Relaxed structures: amorphous Al oxynitride with 11% N

A learned potential made each cell by melting and quenching, and DFT then relaxed it at 0 K.

A cell of the glass, with its volume free (Al40N6O51), relaxed in r2SCAN+rVV10:
97
Lattice="10.1213 0 0 0 10.1213 0 0 0 10.1213" pbc="T T T"
O 1.521 1.051 0.005
Al 4.875 3.675 0.322
O 6.66 3.847 0.609
Al 5.412 8.444 0.607
O 7.148 8.756 0.793
Al 0.566 4.637 0.995
N 4.371 9.936 1.019
O 9.715 0.289 1.15
O 7.067 1.276 1.173
Al 7.449 5.296 1.189
Al 3.183 5.803 1.367
O 1.418 6.171 1.419
O 8.995 4.575 1.493
Al 8.258 2.784 1.573
O 1.681 3.432 1.573
Al 0.575 7.814 1.581
Al 5.292 1.254 1.693
Al 0.936 1.596 1.653
O 4.277 2.709 1.678
N 4.377 7.275 1.712
Al 8.18 9.839 1.783
O 1.781 8.831 2.335
Al 3.557 8.838 2.343
O 9.199 8.137 2.466
O 9.717 2.353 2.59
O 3.772 4.974 2.807
O 6.718 5.632 2.77
Al 2.941 3.203 2.924
O 2.1 1.331 2.959
O 7.363 3.011 3.135
Al 5.044 6.219 3.094
O 5.542 1.031 3.433
O 7.935 10.083 3.555
Al 1.86 9.949 3.949
Al 7.102 1.496 4.038
Al 7.53 4.536 3.951
N 3.658 9.432 4.048
Al 0.059 3.143 4.126
Al 9.015 8.722 4.152
O 1.674 3.768 4.304
O 9.24 4.667 4.291
O 3.878 2.786 4.483
O 5.355 7.198 4.501
Al 4.15 1.066 4.554
O 0.335 9.504 4.693
O 8.528 7.235 5.092
O 1.165 6.678 5.23
O 9.688 2.066 5.387
Al 4.784 8.755 5.379
O 6.843 5.129 5.465
Al 9.786 5.886 5.471
Al 6.812 6.965 5.511
O 6.96 2.325 5.568
Al 2.89 3.757 5.596
O 2.068 0.806 5.666
O 3.635 5.362 6.045
O 4.631 0.448 6.155
Al 0.3 0.503 6.209
Al 2.556 6.774 6.216
O 6.368 8.555 6.215
O 8.583 0.095 6.352
O 3.479 8.254 6.506
Al 8.36 1.89 6.606
Al 6.442 3.84 6.697
Al 2.838 9.906 6.895
O 4.817 3.091 7.01
O 9.858 4.918 6.989
O 2.371 3.766 7.364
O 1.125 9.42 7.504
Al 7.506 9.394 7.468
Al 4.956 1.407 7.737
O 5.732 5.303 7.744
O 9.982 1.744 7.848
Al 4.033 4.55 7.763
N 7.672 3.154 7.864
Al 1.214 4.968 7.942
N 2.029 6.583 8.018
O 7.708 7.653 8.019
O 6.547 0.645 8.167
O 3.52 0.536 8.332
Al 9.353 3.394 8.46
Al 6.446 6.58 8.63
Al 1.133 8.084 8.656
O 8.744 9.666 8.939
Al 3.488 6.98 9.13
O 5.134 7.674 9.126
Al 7.038 2.078 9.332
O 5.225 2.308 9.384
O 0.404 4.381 9.381
Al 9.878 0.813 9.472
Al 8.359 8.061 9.681
O 2.562 8.454 9.694
N 3.835 5.143 9.779
Al 2.992 0.092 9.926
O 8.858 2.355 9.984
O 10.09 7.722 9.979
O 7.47 6.43 10.055

A cell of the glass, with its volume free (Al41N7O51), relaxed in r2SCAN+rVV10:
99
Lattice="10.1518 0 0 0 10.1518 0 0 0 10.1518" pbc="T T T"
O 6.27 4.629 0.03
O 6.372 1.385 0.104
Al 8.213 1.104 0.274
O 8.848 9.56 0.446
O 0.254 2.329 0.63
O 8.199 3.079 0.607
Al 6.836 6.17 0.644
Al 3.721 6.587 0.617
O 3.136 1.162 0.657
Al 6.423 3.054 0.846
Al 1.411 4.879 0.882
N 3.263 8.385 0.915
Al 1.567 1.663 1.649
O 2.298 3.52 1.633
O 1.705 6.45 1.706
O 0.985 10.063 1.717
Al 1.637 8.36 1.895
Al 9.34 3.128 2.046
O 10.035 4.791 2.009
O 8.307 1.071 2.119
Al 4.186 1.409 2.082
O 4.348 5.722 2.065
N 5.232 2.913 2.291
O 7.322 6.263 2.322
Al 9.405 9.611 2.306
O 5.157 10.127 2.348
Al 3.754 4.061 2.402
O 10.129 7.956 2.51
Al 4.196 8.671 2.557
O 7.69 8.935 2.725
Al 6.834 0.281 2.872
Al 0.259 6.266 2.895
O 2.813 1.484 3.187
O 0.314 2.205 3.2
O 2.648 8.505 3.431
N 8.077 3.383 3.454
O 5.346 7.662 3.497
Al 7.799 5.095 3.597
Al 7.217 7.58 3.621
Al 4.675 5.923 3.9
Al 6.223 3.057 4.023
O 9.598 0.066 4.12
O 3.504 4.51 4.083
Al 8.708 1.748 4.176
O 6.159 4.995 4.292
O 8.905 6.346 4.265
N 6.877 1.23 4.382
Al 1.603 1.836 4.38
O 1.274 6.109 4.435
Al 2.284 7.616 4.876
O 1.449 3.301 5.315
Al 2.305 4.834 5.344
O 6.924 8.105 5.333
N 3.833 6.783 5.372
O 4.516 9.81 5.368
O 5.131 2.725 5.53
Al 5.114 8.213 5.534
Al 5.594 0.974 5.633
Al 0.172 9.721 5.605
Al 10.019 6.518 5.788
O 1.476 0.787 5.874
O 9.053 2.248 5.993
N 0.953 8.134 6.036
Al 0.184 3.405 6.567
O 8.927 9.714 6.704
Al 7.814 8.3 6.836
N 0.582 5.213 6.911
O 3.18 4.586 7.006
O 8.66 6.783 6.972
Al 4.606 3.42 7.088
Al 4.216 6.292 7.124
O 6.482 0.723 7.185
Al 8.225 1.132 7.161
O 5.234 7.774 7.311
O 5.546 5.13 7.389
Al 2.088 1.262 7.54
O 3.76 1.834 7.716
Al 1.488 8.199 7.838
O 0.884 2.549 7.984
O 2.713 6.927 7.989
O 8.496 4.23 8.244
O 5.864 2.912 8.283
Al 1.96 5.234 8.297
Al 9.419 5.831 8.398
Al 6.738 4.392 8.455
O 7.4 8.64 8.54
O 2.048 9.82 8.466
Al 5.446 1.237 8.624
O 8.726 1.549 8.769
O 0.166 7.597 8.844
Al 5.696 8.354 8.874
O 4.772 9.808 9.115
Al 9.678 3.058 9.298
O 0.488 4.776 9.468
Al 8.815 8.2 9.566
O 8.269 6.515 9.814
O 2.905 5.279 9.864
Al 3.194 9.798 9.908
O 5.47 7.143 10.147

A cell of the glass, with its volume free (Al40N6O51), relaxed in r2SCAN+rVV10:
97
Lattice="10.1359 0 0 0 10.1359 0 0 0 10.1359" pbc="T T T"
O 8.247 1.277 0.041
O 0.924 0.976 0.13
O 5.719 9.931 0.113
N 5.783 2.797 0.222
Al 4.027 2.791 0.262
O 8.098 4.523 0.501
O 8.349 8.798 0.565
O 3.964 6.138 0.788
O 0.943 8.082 0.884
O 3.167 9.344 0.988
Al 2.17 6.647 1.077
Al 1.395 9.777 1.234
Al 6.902 3.531 1.406
Al 9.337 5.551 1.357
Al 9.21 1.604 1.476
Al 1.647 3.626 1.458
O 1.043 5.249 1.524
O 6.16 7.684 1.526
O 3.314 3.292 1.898
Al 5.299 6.221 1.989
O 9.898 0.058 2.141
Al 9.074 8.586 2.097
O 0.523 2.495 2.221
O 7.934 2.436 2.41
O 5.73 4.513 2.403
O 9.252 6.916 2.477
O 2.953 7.218 2.768
Al 3.4 9.015 2.759
O 2 10.099 3.008
O 8.98 4.636 3.151
Al 6.247 8.338 3.19
Al 4.383 3.676 3.322
O 7.846 9.062 3.328
Al 0.824 1.191 3.505
O 6.045 6.627 3.684
N 4.866 9.348 3.664
Al 8.66 3.077 4.038
Al 9.854 6.033 3.951
O 4.8 2.244 4.061
O 9.327 1.293 4.32
O 1.26 5.025 4.291
Al 2.522 6.362 4.281
O 0.86 7.368 4.422
O 3.788 4.944 4.532
Al 7.014 5.485 4.606
Al 5.064 0.682 4.673
O 1.796 2.117 4.747
Al 8.206 10.094 4.689
O 7.202 3.671 4.883
O 8.518 6.273 5.136
O 6.71 0.565 5.399
Al 1.301 3.721 5.463
O 9.719 3.412 5.703
O 3.031 7.507 5.767
Al 1.321 7.925 5.975
Al 2.234 1.006 6.064
O 6.014 5.388 6.132
N 8.6 9.044 6.144
O 1.225 9.687 6.092
N 3.947 0.423 6.244
Al 4.077 4.803 6.37
Al 6.564 3.689 6.539
Al 8.775 7.251 6.579
O 5.802 8.265 6.666
Al 4.085 8.707 6.661
O 2.302 4.425 6.816
O 4.868 3.228 6.868
Al 6.939 9.724 6.982
Al 9.906 9.919 7.07
O 0.325 7.113 7.181
O 1.439 1.891 7.375
Al 9.361 2.877 7.37
Al 4.589 1.603 7.539
Al 6.04 6.659 7.532
O 9.1 1.173 7.719
O 4.35 5.905 7.717
O 7.773 3.668 7.791
O 7.812 6.35 7.763
O 6.215 1.081 7.902
O 10.114 4.149 8.415
O 3.688 8.601 8.444
Al 1.646 4.81 8.495
O 7.487 9.156 8.56
O 0.122 9.151 8.652
Al 8.534 5.063 8.879
Al 1.86 1.784 9.05
N 3.638 1.389 9.156
Al 3.917 6.813 9.17
O 5.755 7.155 9.23
Al 0.533 7.463 9.176
N 2.062 6.416 9.278
Al 8.842 9.93 9.383
Al 6.506 1.305 9.67
Al 4.058 9.812 9.708
O 2.19 3.47 9.781
O 9.448 6.328 9.814
Al 6.695 8.404 10.074

A cell of the glass, with its volume free (Al40N6O51), relaxed in r2SCAN+rVV10:
97
Lattice="10.12 0 0 0 10.12 0 0 0 10.12" pbc="T T T"
Al 7.839 10.105 0.079
O 3.361 7.541 0.18
O 3.298 2.48 0.601
Al 7.921 3.22 0.624
O 7.944 7.184 0.554
Al 1.956 3.644 0.651
O 2.708 5.244 0.665
O 0.603 7.446 0.695
O 9.251 4.498 0.793
O 4.563 0.058 1.032
O 6.221 3.656 1.024
Al 2.919 0.776 1.169
Al 2.183 6.99 1.447
O 7.209 0.034 1.658
Al 0.258 8.736 1.932
O 1.047 3.311 2.122
O 8.404 2.68 2.347
Al 7.929 7.051 2.372
Al 9.358 4.202 2.524
O 1.945 8.615 2.456
Al 5.647 9.685 2.453
O 9.528 0.01 2.653
Al 6.075 4.536 2.711
O 7.678 5.337 2.688
O 4.449 3.526 2.844
Al 8.016 1.052 2.915
O 2.57 1.014 2.967
O 2.055 6.104 3
O 6.53 8.037 2.968
Al 3.339 4.901 3.244
O 4.855 5.902 3.237
N 9.502 7.582 3.22
O 4.286 8.984 3.446
O 6.115 0.998 3.497
Al 1.667 2.421 3.498
Al 2.592 9.511 3.87
Al 5.234 2.408 3.983
O 10.026 4.869 4.005
Al 5.147 7.515 3.995
O 6.537 3.609 4.25
Al 0.629 6.533 4.253
Al 9.259 9.114 4.256
O 2.439 3.823 4.4
O 8.39 0.687 4.747
O 0.501 2.202 4.767
O 0.769 9.336 4.881
O 4.336 2.306 5.431
Al 0.345 3.915 5.382
O 1.981 6.631 5.559
O 8.012 8.542 5.624
O 2.992 9.825 5.67
Al 7.294 4.004 5.758
N 4.874 7.586 5.791
Al 9.417 1.618 6.046
O 9.792 6.476 6.015
Al 7.292 10.104 6.032
O 8.898 3.377 6.073
Al 3.164 3.527 6.052
O 4.281 4.88 6.347
Al 3.568 6.483 6.309
O 5.642 0.299 6.441
O 7.042 5.595 6.462
Al 8.18 6.976 6.498
Al 4.411 9.165 6.48
Al 1.412 9.712 6.463
O 1.455 3.916 6.737
O 6.277 3.242 7.039
Al 4.935 1.893 7.118
O 8.033 1.095 7.176
Al 1.068 6.737 7.241
N 0.591 1.067 7.328
O 3.26 2.392 7.534
Al 5.63 4.989 7.611
Al 1.575 2.511 7.897
O 2.818 6.447 7.947
N 1.148 8.533 7.881
O 8.171 7.443 8.178
O 4.027 9.31 8.248
Al 7.325 2.259 8.339
O 0.112 6.003 8.642
O 5.515 6.491 8.733
N 5.58 1.706 8.919
O 8.052 3.838 8.862
Al 0.499 10.069 8.864
O 4.552 4.372 9
Al 2.591 8.677 9.143
Al 9.669 4.476 9.214
O 0.957 3.354 9.322
Al 6.827 7.462 9.296
Al 5.074 0.037 9.431
Al 3.771 5.979 9.41
O 6.53 9.19 9.406
Al 9.471 7.437 9.527
O 9.306 9.296 9.769
O 8.168 1.659 9.868
N 1.878 0.056 10.024
Al 4.89 3.015 10.056

A cell of the glass, with its volume free (Al43N7O54), relaxed in r2SCAN+rVV10:
104
Lattice="10.445 0 0 0 10.445 0 0 0 10.445" pbc="T T T"
O 8.622 2.608 0.125
O 0.306 7.299 0.142
O 3.097 7.387 0.078
Al 3.41 5.663 0.247
Al 8.581 0.875 0.381
Al 6.158 6.229 0.375
Al 5.529 1.255 0.868
Al 1.643 7.989 0.927
N 6.719 4.544 0.954
Al 8.628 4.178 1.106
O 0.046 4.109 1.295
Al 2.269 0.744 1.388
O 4.109 0.469 1.629
O 2.76 2.649 1.61
O 8.609 7.58 1.692
O 1.866 9.514 1.78
O 5.657 7.019 1.9
O 8.759 0.301 2.022
O 3.618 5.439 2.062
O 6.57 1.896 2.174
Al 1.05 3.045 2.16
O 6.387 9.602 2.245
O 0.715 1.338 2.271
Al 7.019 7.991 2.351
Al 6.556 3.666 2.535
O 1.478 7.124 2.488
Al 3.419 3.853 2.86
O 8.263 4.081 2.935
Al 4.761 9.877 2.899
Al 7.271 0.491 3.101
O 3.782 8.505 3.196
Al 4.256 6.779 3.254
Al 9.405 7.652 3.326
Al 10.06 0.343 3.376
Al 1.905 8.619 3.482
O 0.013 9.054 3.595
N 5.058 3.649 3.703
N 1.697 3.873 3.686
Al 1.343 5.758 3.671
O 7.677 7.863 3.968
O 5.515 0.474 4.115
N 10.064 6.196 4.233
O 8.482 0.613 4.415
O 2.783 6.467 4.483
Al 8.975 4.663 4.587
O 5.385 6.511 4.618
Al 5.172 2.066 4.724
O 0.818 0.905 4.794
O 9.599 2.997 4.874
Al 0.91 2.692 4.986
Al 5.662 4.797 5.117
O 7.396 5.211 5.187
O 2.176 8.899 5.238
Al 7.017 6.991 5.442
O 6.724 2.516 5.489
Al 8.422 1.898 5.621
O 3.788 2.102 5.799
Al 9.91 6.701 6.07
Al 1.326 10.192 6.07
Al 2.471 7.039 6.202
O 8.45 7.58 6.365
O 9.765 5.01 6.495
O 1.453 3.053 6.559
Al 3.221 3.726 6.726
O 2.338 5.262 6.686
N 5.03 4.351 6.781
O 0.83 7.493 6.839
O 6.28 6.978 7.193
Al 6.41 2.792 7.257
O 0.028 10.208 7.276
O 2.391 0.265 7.432
Al 3.741 1.33 7.422
N 8.333 1.801 7.44
Al 0.745 4.509 7.415
O 3.629 7.326 7.594
O 5.487 1.278 7.741
Al 4.928 5.98 7.781
Al 8.911 0.126 7.959
Al 7.66 7.769 8.047
O 7.428 9.568 8
O 3.283 2.794 8.303
O 7.051 3.677 8.652
O 0.886 5.797 8.7
Al 0.551 7.51 8.682
Al 1.088 0.15 8.827
Al 8.76 3.012 8.798
O 10.442 3.515 8.802
O 9.278 7.84 8.771
Al 6.075 10.374 8.759
Al 3.4 8.386 9.016
O 1.668 8.909 9.155
O 4.61 9.583 9.157
O 9.728 0.292 9.583
N 4.9 5.508 9.617
Al 5.86 3.927 9.919
O 7.185 7.306 9.883
Al 2.964 2.759 10.04
O 2.016 1.163 10.09
Al 0.399 4.784 10.067
O 6.815 0.57 10.265
O 2.253 4.397 10.312
O 9.079 5.348 10.268
O 4.791 2.578 10.401
Al 8.966 7.119 10.415

A cell of the glass, with its volume free (Al40N6O51), relaxed in r2SCAN+rVV10:
97
Lattice="10.2863 0 0 0 10.2863 0 0 0 10.2863" pbc="T T T"
Al 9.13 5.044 0.14
O 9.535 8.054 0.132
Al 9.083 9.738 0.214
O 2.723 7.074 0.292
O 7.881 6.248 0.696
Al 3.039 8.991 0.7
O 0.38 5.701 0.767
O 2.663 0.586 0.862
O 4.412 5.279 1.008
Al 8.252 2.103 1.117
O 9.24 3.605 1.139
O 4.437 2.469 1.181
Al 5.653 3.892 1.218
N 8.491 0.255 1.741
O 6.71 2.478 1.866
Al 3.315 6.406 1.919
Al 0.588 4.556 2.169
Al 2.115 1.442 2.273
Al 7.298 6.486 2.343
O 6.399 8.032 2.382
O 6.484 4.951 2.469
N 3.169 8.388 2.471
O 1.127 2.857 2.56
Al 7.101 9.686 2.649
Al 5.163 1.802 2.768
O 1.078 0.167 2.854
O 1.981 5.579 2.866
O 5.581 0.104 2.992
Al 9.632 10.127 3.173
O 3.432 1.496 3.406
Al 4.811 8.246 3.353
O 0.056 8.411 3.54
Al 1.758 8.96 3.501
O 9.887 4.427 3.654
N 4.42 6.371 3.676
Al 5.518 4.898 3.934
O 8.272 6.551 3.852
O 5.211 3.089 4.122
O 8.064 9.374 4.104
Al 0.121 2.772 4.198
O 9.502 1.189 4.295
Al 2.839 5.733 4.443
Al 9.015 7.97 4.629
Al 8.592 4.96 4.735
Al 3.296 2.404 4.878
O 3.21 4.163 5.065
O 6.834 4.732 5.129
O 4.773 8.906 5.066
O 1.471 2.296 5.257
O 2.032 9.025 5.307
O 6.619 1.418 5.497
O 8.965 3.148 5.516
Al 8.376 1.429 5.629
Al 5.428 0.11 5.875
Al 6.252 3.207 5.868
Al 3.455 8.127 5.98
O 4.044 1.248 6.157
O 9.376 5.503 6.24
N 2.779 6.419 6.183
N 9.49 8.367 6.37
Al 0.676 9.419 6.414
Al 3.466 4.691 6.822
O 4.916 3.608 6.946
Al 1.25 2.201 7.014
O 8.456 0.572 7.181
Al 8.982 4.072 7.274
O 6.108 9.454 7.286
O 7.369 3.307 7.35
N 0.854 0.485 7.524
O 2.536 3.301 7.462
Al 9.563 6.723 7.518
Al 7.939 9.13 7.537
Al 3.972 2.203 7.722
O 10.121 2.861 7.84
O 3.649 8.346 7.766
O 7.988 7.364 8.034
Al 2.628 6.855 8.061
O 3.769 5.553 8.436
O 0.894 6.905 8.403
Al 9.374 1.397 8.485
O 9.106 5.169 8.698
Al 5.154 8.78 8.693
O 2.95 1.295 8.876
O 5.292 1.799 8.887
Al 6.658 2.877 8.875
Al 1.529 0.321 9.261
O 7.696 9.383 9.416
O 5.812 7.291 9.479
O 8.027 2.037 9.606
Al 4.995 5.706 9.676
Al 7.68 7.539 9.745
O 6.151 4.291 9.807
O 10.178 0.72 9.925
O 1.612 8.994 9.898
O 4.541 9.644 10.114
Al 4.145 1.177 10.211
Al 0.887 7.301 10.206
